Relaxed structures from a DFT study of the D022 Al3Nb(112) / 7 atomic planes of Ta-terminated rock-salt TaN(111) / D022 Al3Nb(112) junction

They can include metastable forms and reference structures, such as a clean host or a free molecule. Learned potentials proposed many of the starting structures, and made any amorphous part.

The stack (Al90N30Nb30Ta40), relaxed in r2SCAN under constraints:
190
Lattice="5.4101 0 0 0 15.3304 0 0 0 44" pbc="T T F"
Nb 0 2.183 6.5
Al 2.705 2.183 6.5
Al 1.354 4.738 6.5
Al 4.056 4.738 6.5
Nb 0 7.293 6.5
Al 2.705 7.293 6.5
Al 1.354 9.848 6.5
Al 4.056 9.848 6.5
Nb 0 12.403 6.5
Al 2.705 12.403 6.5
Al 1.354 14.958 6.5
Al 4.056 14.958 6.5
Al 0 0.724 8.789
Nb 2.705 0.724 8.789
Al 1.351 3.279 8.789
Al 4.059 3.279 8.789
Al 0 5.834 8.789
Nb 2.705 5.834 8.789
Al 1.351 8.389 8.789
Al 4.059 8.389 8.789
Al 0 10.944 8.789
Nb 2.705 10.944 8.789
Al 1.351 13.5 8.789
Al 4.059 13.5 8.789
Al 1.349 1.843 11.076
Al 4.059 1.823 11.112
Al 2.707 4.39 11.089
Nb 5.409 4.384 11.09
Al 4.061 6.932 11.086
Al 1.353 6.952 11.056
Nb 0.001 9.503 11.077
Al 2.703 9.51 11.08
Al 1.345 12.049 11.102
Al 4.059 12.075 11.067
Nb 0.001 14.614 11.109
Al 2.707 14.619 11.1
Al 1.346 5.543 13.316
Al 5.408 8.034 13.332
Al 4.058 10.652 13.308
Al 1.361 0.424 13.361
Nb 2.71 2.933 13.406
Al 5.405 2.933 13.383
Al 4.049 5.482 13.426
Nb 2.697 8.037 13.366
Al 1.357 10.575 13.425
Al 0.011 13.164 13.398
Nb 2.716 13.154 13.41
Al 4.051 0.372 13.479
Al 1.36 4.074 15.43
Al 4.024 9.164 15.377
Al 1.407 14.323 15.511
Nb 0.051 1.569 15.746
Nb 5.373 6.695 15.66
Nb 0.009 11.681 15.673
Al 1.289 9.136 15.825
Al 4.151 14.141 15.836
Al 4.118 4.159 15.861
Al 2.648 6.629 15.891
Al 2.679 11.812 15.925
Al 2.788 1.666 15.997
Ta 1.333 4.569 18.02
Ta 4.259 9.168 17.984
Ta 4.115 6.053 18.138
Ta 1.323 13.713 18.093
Ta 1.302 1.465 18.222
Ta 1.391 7.599 18.195
Ta 1.406 10.711 18.163
Ta 4.147 12.265 18.197
Ta 4.032 15.327 18.276
Ta 4.054 2.978 18.354
N 3.219 7.654 19.308
N 3.212 10.642 19.34
N 3.017 4.571 19.37
N 3.054 13.757 19.387
N 3.048 1.465 19.497
N 0.631 3.056 19.501
N 0.563 6.1 19.49
N 0.559 9.169 19.521
N 0.602 12.19 19.529
N 0.573 15.217 19.518
Ta 4.98 1.486 20.6
Ta 4.942 4.555 20.597
Ta 4.875 7.664 20.68
Ta 4.886 10.685 20.713
Ta 4.912 13.709 20.662
Ta 2.472 3.045 20.835
Ta 2.463 6.085 20.782
Ta 2.504 9.124 20.752
Ta 2.493 12.225 20.798
Ta 2.46 15.254 20.854
N 1.355 7.624 21.84
N 1.394 10.659 21.842
N 1.35 1.491 21.919
N 1.345 4.56 21.918
N 1.355 13.739 21.922
N 4.388 3.005 22.071
N 4.391 6.097 22.077
N 4.386 15.272 22.085
N 4.343 9.168 22.161
N 4.388 12.212 22.156
Ta 3.287 4.581 23.134
Ta 3.258 1.465 23.167
Ta 3.245 7.6 23.204
Ta 3.24 10.711 23.247
Ta 3.273 13.741 23.221
Ta 0.829 6.13 23.336
Ta 0.85 9.143 23.291
Ta 0.868 12.166 23.319
Ta 0.758 3.009 23.394
Ta 0.793 15.283 23.4
N 5.104 1.442 24.496
N 2.684 3.054 24.499
N 5.173 4.615 24.481
N 5.135 7.634 24.48
N 5.181 10.665 24.48
N 5.179 13.728 24.502
N 2.685 6.069 24.615
N 2.714 15.263 24.624
N 2.531 9.189 24.655
N 2.512 12.174 24.699
Ta 1.684 1.53 25.635
Ta 1.708 4.506 25.744
Ta 4.436 3.032 25.767
Ta 1.594 7.568 25.804
Ta 4.339 9.122 25.841
Ta 4.34 12.237 25.799
Ta 4.412 6.103 25.927
Ta 1.619 13.784 25.859
Ta 1.48 10.653 26.02
Ta 4.401 15.252 25.96
Al 2.952 2.929 28.005
Al 1.62 0.392 28.139
Al 3.05 8.087 28.084
Al 3.095 13.255 28.105
Nb 0.281 3.018 28.247
Al 1.608 5.743 28.167
Al 4.448 10.732 28.172
Nb 0.317 8.192 28.332
Nb 0.367 13.18 28.335
Al 4.368 0.507 28.536
Al 4.355 5.592 28.525
Al 1.711 10.72 28.625
Al 1.677 4.192 30.527
Al 0.327 1.622 30.605
Nb 3.022 1.628 30.581
Al 4.369 4.135 30.645
Al 0.319 6.736 30.619
Nb 3.023 6.739 30.601
Al 4.38 9.316 30.577
Nb 3.039 11.853 30.634
Al 1.685 14.404 30.571
Al 1.68 9.239 30.696
Al 0.327 11.855 30.667
Al 4.388 14.352 30.666
Nb 0.326 0.177 32.904
Al 3.028 0.17 32.905
Al 1.674 2.736 32.886
Al 4.386 2.715 32.923
Nb 0.324 5.275 32.896
Al 3.027 5.271 32.904
Al 1.678 7.819 32.938
Al 4.39 7.844 32.902
Nb 0.325 10.389 32.924
Al 3.033 10.384 32.922
Al 4.382 12.943 32.938
Al 1.674 12.959 32.914
Al 1.676 1.282 35.21
Al 4.383 1.282 35.21
Al 0.325 3.837 35.21
Nb 3.03 3.837 35.21
Al 1.676 6.392 35.21
Al 4.383 6.392 35.21
Al 0.325 8.947 35.21
Nb 3.03 8.947 35.21
Al 1.676 11.502 35.21
Al 4.383 11.502 35.21
Al 0.325 14.057 35.21
Nb 3.03 14.057 35.21
Nb 0.325 2.378 37.5
Al 3.03 2.378 37.5
Al 1.678 4.933 37.5
Al 4.381 4.933 37.5
Nb 0.325 7.488 37.5
Al 3.03 7.488 37.5
Al 1.678 10.043 37.5
Al 4.381 10.043 37.5
Nb 0.325 12.599 37.5
Al 3.03 12.599 37.5
Al 1.678 15.154 37.5
Al 4.381 15.154 37.5

The stack (Al90N30Nb30Ta40), relaxed in r2SCAN under constraints:
190
Lattice="5.4101 0 0 0 15.3304 0 0 0 44" pbc="T T F"
Al 1.372 1.551 6.5
Al 4.075 1.551 6.5
Nb 0.018 4.106 6.5
Al 2.723 4.106 6.5
Al 1.372 6.661 6.5
Al 4.075 6.661 6.5
Nb 0.018 9.216 6.5
Al 2.723 9.216 6.5
Al 1.372 11.771 6.5
Al 4.075 11.771 6.5
Nb 0.018 14.326 6.5
Al 2.723 14.326 6.5
Al 1.37 0.092 8.789
Al 4.077 0.092 8.789
Al 0.018 2.647 8.789
Nb 2.723 2.647 8.789
Al 1.37 5.202 8.789
Al 4.077 5.202 8.789
Al 0.018 7.757 8.789
Nb 2.723 7.757 8.789
Al 1.37 10.312 8.789
Al 4.077 10.312 8.789
Al 0.018 12.867 8.789
Nb 2.723 12.867 8.789
Nb 0.02 1.206 11.068
Al 2.727 1.211 11.066
Al 1.369 3.779 11.055
Al 4.083 3.754 11.094
Nb 0.018 6.32 11.104
Al 2.721 6.328 11.099
Al 1.361 8.86 11.118
Al 4.078 8.878 11.086
Nb 0.018 11.416 11.105
Al 2.72 11.417 11.101
Al 1.368 13.964 11.078
Al 4.073 13.975 11.062
Al 1.38 2.359 13.281
Al 0.021 15.066 13.313
Nb 2.734 15.075 13.345
Al 4.085 2.282 13.406
Al 0.014 4.861 13.378
Nb 2.719 4.853 13.401
Al 4.072 7.457 13.372
Al 0.012 9.974 13.42
Nb 2.709 9.97 13.438
Al 1.379 12.529 13.427
Al 4.077 12.566 13.354
Al 1.375 7.405 13.471
Al 1.367 0.885 15.339
Al 3.989 5.971 15.496
Al 3.988 11.097 15.517
Nb 0.035 3.401 15.657
Nb 0.069 13.752 15.66
Al 4.137 0.874 15.805
Al 1.272 5.841 15.832
Nb 0.014 8.562 15.774
Al 1.254 11.22 15.84
Al 2.74 3.347 15.875
Al 2.78 13.851 15.889
Al 2.696 8.645 16.01
Ta 1.455 0.95 17.963
Ta 4.228 2.489 18.125
Ta 4.408 5.541 18.066
Ta 4.39 11.661 18.063
Ta 1.49 13.157 18.15
Ta 1.496 4.038 18.2
Ta 1.579 7.149 18.209
Ta 4.228 14.716 18.191
Ta 4.281 8.623 18.314
Ta 1.572 10.062 18.27
N 3.165 0.929 19.295
N 3.337 4.055 19.344
N 3.307 13.111 19.344
N 3.355 6.975 19.371
N 3.344 10.226 19.418
N 0.698 2.489 19.456
N 0.743 14.73 19.451
N 0.753 5.588 19.559
N 0.756 8.591 19.621
N 0.732 11.662 19.562
Ta 5.078 0.956 20.593
Ta 2.656 2.435 20.733
Ta 5.053 4.065 20.687
Ta 5.079 7.083 20.73
Ta 5.095 10.174 20.709
Ta 5.059 13.236 20.674
Ta 2.663 14.715 20.743
Ta 2.676 5.517 20.813
Ta 2.681 8.57 20.797
Ta 2.658 11.667 20.839
N 1.519 0.926 21.819
N 1.539 3.98 21.82
N 1.576 7.081 21.934
N 1.566 10.096 21.909
N 1.532 13.212 21.855
N 4.518 2.491 22.071
N 4.562 11.69 22.148
N 4.528 14.806 22.096
N 4.555 5.591 22.184
N 4.575 8.645 22.186
Ta 3.413 1.002 23.208
Ta 3.418 4.054 23.192
Ta 3.436 13.235 23.166
Ta 1.016 2.488 23.274
Ta 1.041 5.505 23.317
Ta 3.439 7.137 23.271
Ta 3.431 10.186 23.261
Ta 1.034 11.666 23.329
Ta 0.999 14.728 23.296
Ta 1.017 8.616 23.412
N 5.339 0.98 24.383
N 5.342 3.984 24.446
N 5.362 13.24 24.443
N 5.397 7.082 24.548
N 2.739 2.596 24.634
N 5.351 10.172 24.553
N 2.75 14.676 24.586
N 2.757 5.516 24.66
N 2.929 8.642 24.709
N 2.787 11.79 24.659
Ta 1.813 0.948 25.692
Ta 4.522 14.84 25.735
Ta 4.516 2.423 25.796
Ta 4.598 5.534 25.805
Ta 1.867 10.185 25.812
Ta 1.687 4.031 25.939
Ta 1.866 7.083 25.879
Ta 4.604 11.745 25.855
Ta 1.705 13.24 25.941
Ta 4.639 8.622 26.042
Al 3.398 0.929 27.995
Al 3.352 6.225 28.13
Al 3.312 11.054 28.115
Nb 0.669 1.012 28.231
Al 4.819 3.732 28.172
Al 1.955 8.699 28.2
Al 4.839 13.683 28.165
Nb 0.648 6.172 28.348
Nb 0.613 11.152 28.344
Al 2.102 3.603 28.511
Al 2.105 13.808 28.487
Al 4.725 8.688 28.666
Al 4.719 2.169 30.534
Al 2.022 2.116 30.633
Al 0.669 4.712 30.627
Nb 3.375 4.721 30.603
Al 2.009 7.291 30.598
Al 4.714 12.374 30.577
Al 0.672 14.929 30.584
Nb 3.385 14.934 30.566
Al 4.714 7.214 30.723
Al 0.663 9.838 30.692
Nb 3.36 9.829 30.659
Al 2.017 12.338 30.65
Al 2.018 0.695 32.918
Al 4.735 0.713 32.886
Al 3.375 3.245 32.905
Nb 0.668 3.253 32.901
Al 2.013 5.819 32.911
Al 4.727 5.794 32.949
Nb 0.667 8.368 32.936
Al 3.369 8.363 32.937
Al 2.023 10.928 32.942
Al 4.728 10.939 32.926
Nb 0.668 13.488 32.9
Al 3.376 13.486 32.903
Al 0.671 1.816 35.214
Nb 3.376 1.816 35.214
Al 2.022 4.371 35.214
Al 4.729 4.371 35.214
Al 0.671 6.926 35.214
Nb 3.376 6.926 35.214
Al 2.022 9.481 35.214
Al 4.729 9.481 35.214
Al 0.671 12.036 35.214
Nb 3.376 12.036 35.214
Al 2.022 14.591 35.214
Al 4.729 14.591 35.214
Nb 0.671 0.357 37.504
Al 3.376 0.357 37.504
Al 2.024 2.912 37.504
Al 4.727 2.912 37.504
Nb 0.671 5.467 37.504
Al 3.376 5.467 37.504
Al 2.024 8.022 37.504
Al 4.727 8.022 37.504
Nb 0.671 10.578 37.504
Al 3.376 10.578 37.504
Al 2.024 13.133 37.504
Al 4.727 13.133 37.504

The stack (Al90N30Nb30Ta40), relaxed in r2SCAN under constraints:
190
Lattice="5.4101 0 0 0 15.3304 0 0 0 44" pbc="T T F"
Al 1.712 1.18 6.5
Nb 4.417 1.18 6.5
Al 0.36 3.735 6.5
Al 3.063 3.735 6.5
Al 1.712 6.29 6.5
Nb 4.417 6.29 6.5
Al 0.36 8.845 6.5
Al 3.063 8.845 6.5
Al 1.712 11.4 6.5
Nb 4.417 11.4 6.5
Al 0.36 13.955 6.5
Al 3.063 13.955 6.5
Al 0.358 2.276 8.789
Al 3.065 2.276 8.789
Nb 1.712 4.831 8.789
Al 4.417 4.831 8.789
Al 0.358 7.386 8.789
Al 3.065 7.386 8.789
Nb 1.712 9.941 8.789
Al 4.417 9.941 8.789
Al 0.358 12.496 8.789
Al 3.065 12.496 8.789
Nb 1.712 15.051 8.789
Al 4.417 15.051 8.789
Al 0.356 0.819 11.086
Al 3.064 0.838 11.056
Al 1.713 3.397 11.079
Nb 4.416 3.39 11.076
Al 3.071 5.935 11.103
Al 0.357 5.962 11.067
Al 1.709 8.505 11.101
Nb 4.416 8.501 11.109
Al 0.358 11.04 11.112
Al 3.068 11.059 11.076
Al 1.71 13.607 11.09
Nb 4.419 13.601 11.09
Al 4.419 1.921 13.332
Al 0.358 4.538 13.307
Al 3.072 14.761 13.315
Nb 1.72 1.923 13.364
Al 3.059 4.461 13.427
Nb 1.7 7.041 13.411
Al 4.405 7.052 13.399
Al 3.056 9.642 13.363
Al 4.423 12.15 13.382
Nb 1.707 12.15 13.406
Al 0.369 14.699 13.426
Al 0.365 9.589 13.479
Al 0.393 3.05 15.375
Al 3.057 13.292 15.428
Al 3.008 8.21 15.513
Nb 4.457 0.581 15.661
Nb 4.41 5.567 15.673
Nb 4.365 10.788 15.747
Al 3.128 3.021 15.826
Al 0.264 8.028 15.838
Al 1.771 0.517 15.891
Al 1.74 5.697 15.925
Al 0.298 13.377 15.862
Al 1.63 10.884 15.997
Ta 0.166 3.053 17.983
Ta 3.093 13.785 18.018
Ta 3.099 7.598 18.093
Ta 0.311 15.267 18.139
Ta 3.031 1.485 18.196
Ta 3.018 4.599 18.162
Ta 0.273 6.147 18.197
Ta 3.117 10.678 18.222
Ta 0.392 9.211 18.28
Ta 0.367 12.192 18.353
N 1.203 1.546 19.307
N 1.211 4.533 19.34
N 1.364 7.649 19.387
N 1.411 13.795 19.365
N 3.863 3.048 19.521
N 3.82 6.071 19.531
N 3.84 9.097 19.52
N 1.37 10.696 19.502
N 3.795 12.262 19.502
N 3.865 15.313 19.489
Ta 4.849 10.678 20.604
Ta 4.895 13.752 20.597
Ta 4.962 1.533 20.685
Ta 4.945 4.548 20.709
Ta 4.916 7.582 20.661
Ta 1.917 3.023 20.752
Ta 1.929 6.128 20.799
Ta 1.947 12.29 20.832
Ta 1.965 15.318 20.78
Ta 1.958 9.16 20.854
N 3.07 1.519 21.848
N 3.027 4.553 21.838
N 3.063 7.636 21.92
N 3.064 10.726 21.923
N 3.085 13.788 21.913
N 0.025 9.134 22.09
N 0.042 12.194 22.072
N 0.038 15.289 22.08
N 0.078 3.037 22.166
N 0.033 6.075 22.15
Ta 1.143 13.766 23.14
Ta 1.177 1.461 23.203
Ta 1.143 7.6 23.223
Ta 1.164 10.639 23.17
Ta 3.597 0.013 23.339
Ta 3.571 3.04 23.294
Ta 1.186 4.57 23.25
Ta 3.552 6.058 23.316
Ta 3.623 9.173 23.401
Ta 3.668 12.24 23.393
N 4.696 1.515 24.476
N 4.651 4.546 24.481
N 4.649 7.607 24.507
N 4.722 10.657 24.497
N 1.739 12.239 24.498
N 4.672 13.826 24.482
N 1.699 9.128 24.632
N 1.741 15.273 24.615
N 1.891 3.057 24.66
N 1.907 6.044 24.699
Ta 2.738 10.736 25.641
Ta 2.714 13.714 25.733
Ta 2.831 1.446 25.807
Ta 0.083 2.994 25.841
Ta 0.079 6.11 25.801
Ta 5.398 12.241 25.772
Ta 2.797 7.659 25.861
Ta 0.012 15.314 25.923
Ta 2.941 4.532 26.02
Ta 0.015 9.132 25.97
Al 1.473 12.104 28.005
Al 1.369 1.941 28.084
Al 1.327 7.112 28.108
Al 2.802 9.579 28.14
Al 5.383 4.595 28.173
Nb 4.145 12.191 28.25
Al 2.817 14.93 28.165
Nb 4.103 2.053 28.332
Nb 4.055 7.04 28.337
Al 0.071 14.77 28.515
Al 2.709 4.577 28.627
Al 0.05 9.684 28.551
Al 2.744 13.375 30.526
Nb 1.401 0.592 30.599
Al 4.105 0.586 30.615
Al 0.042 3.169 30.577
Nb 1.383 5.708 30.636
Al 2.736 8.259 30.573
Nb 1.399 10.811 30.587
Al 4.093 10.808 30.611
Al 0.053 13.319 30.642
Al 2.743 3.093 30.697
Al 4.094 5.71 30.669
Al 0.032 8.203 30.674
Al 0.032 1.697 32.902
Al 2.745 1.671 32.938
Al 1.389 4.237 32.923
Nb 4.097 4.242 32.926
Al 0.039 6.796 32.942
Al 2.747 6.812 32.915
Al 1.393 9.354 32.908
Nb 4.096 9.361 32.908
Al 0.036 11.9 32.924
Al 2.747 11.92 32.888
Al 1.394 14.455 32.903
Nb 4.098 14.459 32.895
Al 0.038 0.245 35.212
Al 2.745 0.245 35.212
Nb 1.392 2.8 35.212
Al 4.097 2.8 35.212
Al 0.038 5.355 35.212
Al 2.745 5.355 35.212
Nb 1.392 7.91 35.212
Al 4.097 7.91 35.212
Al 0.038 10.465 35.212
Al 2.745 10.465 35.212
Nb 1.392 13.02 35.212
Al 4.097 13.02 35.212
Al 1.392 1.341 37.501
Nb 4.097 1.341 37.501
Al 0.04 3.896 37.501
Al 2.743 3.896 37.501
Al 1.392 6.452 37.501
Nb 4.097 6.452 37.501
Al 0.04 9.007 37.501
Al 2.743 9.007 37.501
Al 1.392 11.562 37.501
Nb 4.097 11.562 37.501
Al 0.04 14.117 37.501
Al 2.743 14.117 37.501

The stack (Al90N30Nb30Ta40), relaxed in r2SCAN under constraints:
190
Lattice="5.4101 0 0 0 15.3304 0 0 0 44" pbc="T T F"
Nb 0 2.183 6.5
Al 2.705 2.183 6.5
Al 1.354 4.738 6.5
Al 4.056 4.738 6.5
Nb 0 7.293 6.5
Al 2.705 7.293 6.5
Al 1.354 9.848 6.5
Al 4.056 9.848 6.5
Nb 0 12.403 6.5
Al 2.705 12.403 6.5
Al 1.354 14.958 6.5
Al 4.056 14.958 6.5
Al 0 0.724 8.789
Nb 2.705 0.724 8.789
Al 1.351 3.279 8.789
Al 4.059 3.279 8.789
Al 0 5.834 8.789
Nb 2.705 5.834 8.789
Al 1.351 8.389 8.789
Al 4.059 8.389 8.789
Al 0 10.944 8.789
Nb 2.705 10.944 8.789
Al 1.351 13.5 8.789
Al 4.059 13.5 8.789
Al 1.35 1.836 11.099
Al 4.057 1.832 11.101
Nb 0 4.384 11.1
Al 2.705 4.37 11.082
Al 1.354 6.943 11.074
Al 4.057 6.942 11.076
Nb 0.001 9.5 11.093
Al 2.706 9.51 11.07
Al 1.352 12.058 11.078
Al 4.056 12.056 11.077
Al 2.704 14.612 11.08
Nb 5.409 14.621 11.1
Al 1.355 5.481 13.349
Al 5.408 13.162 13.348
Al 1.35 0.378 13.403
Al 4.063 0.372 13.413
Nb 2.702 2.932 13.406
Al 5.406 2.927 13.417
Al 4.064 5.479 13.354
Al 0.004 8.058 13.373
Nb 2.708 8.067 13.351
Al 1.339 10.587 13.377
Al 4.079 10.587 13.374
Nb 2.704 13.173 13.359
Al 2.73 6.661 15.528
Al 2.717 11.498 15.507
Nb 0.019 6.522 15.587
Nb 0.01 11.794 15.601
Al 2.71 1.379 15.668
Al 1.36 4.062 15.711
Al 4.007 4.068 15.73
Al 1.362 14.202 15.706
Al 3.987 14.176 15.732
Nb 0.003 1.533 15.762
Al 1.287 9.099 15.815
Al 4.067 9.088 15.833
Ta 2.605 2.904 18.019
Ta 2.593 5.837 17.984
Ta 5.33 7.57 18.048
Ta 2.583 12.267 18.034
Ta 2.615 15.272 17.989
Ta 5.366 4.443 18.068
Ta 5.35 10.591 18.051
Ta 5.354 13.715 18.087
Ta 2.618 9.053 18.246
Ta 5.366 1.421 18.472
N 4.344 5.98 19.246
N 4.354 12.159 19.252
N 4.307 3.012 19.381
N 1.78 7.469 19.394
N 4.369 9.095 19.407
N 1.78 10.664 19.393
N 4.285 15.144 19.375
N 1.89 1.422 19.524
N 1.776 4.448 19.463
N 1.783 13.701 19.455
Ta 0.69 6.024 20.596
Ta 0.736 9.073 20.582
Ta 0.699 12.105 20.584
Ta 0.775 15.207 20.614
Ta 0.758 2.938 20.656
Ta 3.697 7.468 20.715
Ta 3.691 10.701 20.737
Ta 3.682 1.405 20.813
Ta 3.692 4.48 20.762
Ta 3.673 13.673 20.759
N 2.547 5.998 21.778
N 2.622 9.08 21.766
N 2.527 12.163 21.813
N 2.603 2.945 21.922
N 2.574 15.196 21.893
N 0.145 7.566 22.045
N 0.138 10.556 22.044
N 0.17 13.667 22.037
N 0.257 1.401 22.108
N 0.181 4.492 22.068
Ta 4.521 2.919 23.149
Ta 4.457 12.146 23.098
Ta 4.501 15.231 23.148
Ta 4.45 5.994 23.151
Ta 2.056 7.533 23.21
Ta 4.428 9.048 23.182
Ta 2.036 10.608 23.23
Ta 2.067 4.547 23.282
Ta 2.027 13.638 23.303
Ta 2.042 1.383 23.395
N 0.985 9.039 24.345
N 0.956 6.049 24.408
N 0.961 12.099 24.391
N 1.022 2.951 24.48
N 3.77 10.689 24.536
N 3.845 13.614 24.544
N 0.948 15.189 24.478
N 3.965 1.423 24.613
N 3.79 4.504 24.59
N 3.742 7.458 24.602
Ta 2.819 9.097 25.69
Ta 0.126 10.523 25.682
Ta 2.889 15.172 25.692
Ta 2.885 2.945 25.802
Ta 0.204 4.49 25.764
Ta 0.125 7.601 25.755
Ta 2.78 12.172 25.843
Ta 0.235 13.618 25.805
Ta 2.724 5.992 25.904
Ta 0.237 1.415 25.962
Al 4.379 9.033 27.961
Al 4.261 14.21 28.035
Al 2.91 1.277 28.116
Al 4.33 3.764 28.07
Al 0.351 6.239 28.123
Al 0.358 11.609 28.133
Nb 1.637 8.906 28.204
Nb 1.624 3.807 28.29
Nb 1.571 14.148 28.275
Al 3.037 11.436 28.38
Al 3.035 6.347 28.495
Al 0.27 1.278 28.588
Al 2.975 2.666 30.535
Al 0.274 7.785 30.486
Al 1.63 10.37 30.52
Nb 4.343 10.356 30.508
Al 0.266 12.919 30.52
Al 1.627 0.124 30.62
Nb 4.324 0.129 30.586
Al 1.63 5.239 30.584
Nb 4.337 5.234 30.559
Al 2.986 7.843 30.598
Al 2.979 12.943 30.57
Al 0.269 2.743 30.661
Al 0.283 9.245 32.832
Nb 1.627 11.802 32.84
Al 4.334 11.808 32.843
Nb 1.627 1.588 32.876
Al 4.329 1.593 32.877
Al 2.974 4.135 32.856
Al 0.274 4.16 32.895
Nb 1.627 6.705 32.85
Al 4.335 6.713 32.854
Al 2.978 9.268 32.866
Al 0.278 14.352 32.867
Al 2.983 14.358 32.874
Al 0.275 0.477 35.159
Al 2.978 0.477 35.159
Al 1.627 3.032 35.159
Nb 4.332 3.032 35.159
Al 0.275 5.587 35.159
Al 2.978 5.587 35.159
Al 1.627 8.142 35.159
Nb 4.332 8.142 35.159
Al 0.275 10.698 35.159
Al 2.978 10.698 35.159
Al 1.627 13.253 35.159
Nb 4.332 13.253 35.159
Al 0.273 1.936 37.448
Al 2.98 1.936 37.448
Nb 1.627 4.491 37.448
Al 4.332 4.491 37.448
Al 0.273 7.046 37.448
Al 2.98 7.046 37.448
Nb 1.627 9.601 37.448
Al 4.332 9.601 37.448
Al 0.273 12.156 37.448
Al 2.98 12.156 37.448
Nb 1.627 14.711 37.448
Al 4.332 14.711 37.448
